Relaxed surfaces of HfScC2 (R-3m)

Miller indices refer to the conventional cell with roughly a = 3.3 Å, c = 16.0 Å. A slab's termination, or an adsorbate's site, needn't be the most stable one. Unless it was free, the lattice is the bulk crystal's, which may come from another functional.

A (10-14) slab (14 C, 7 Hf and 7 Sc atoms), relaxed in PBEsol:
28
Lattice="3.2629 0 0 0 6.5322 0 0 0 28.8955" pbc="T T F"
Sc 1.631 1.641 7.54
C 0 3.32 7.532
Hf 1.631 4.892 7.586
C 0 6.486 7.563
Hf 0 0.002 9.833
Sc 0 3.261 9.834
C 1.631 4.93 9.798
C 1.631 1.598 9.863
C 0 0.027 12.122
Hf 1.631 1.626 12.134
Sc 1.631 4.894 12.123
C 0 3.229 12.169
C 1.631 1.66 14.425
Hf 0 3.26 14.448
Sc 0 6.526 14.448
C 1.631 4.859 14.47
C 0 3.291 16.727
Sc 1.631 1.625 16.773
Hf 1.631 4.894 16.761
C 0 6.493 16.773
C 1.631 4.921 19.032
C 1.631 1.589 19.097
Sc 0 3.258 19.062
Hf 0 6.518 19.062
C 0 0.033 21.333
Hf 1.631 1.627 21.31
C 0 3.199 21.363
Sc 1.631 4.879 21.355
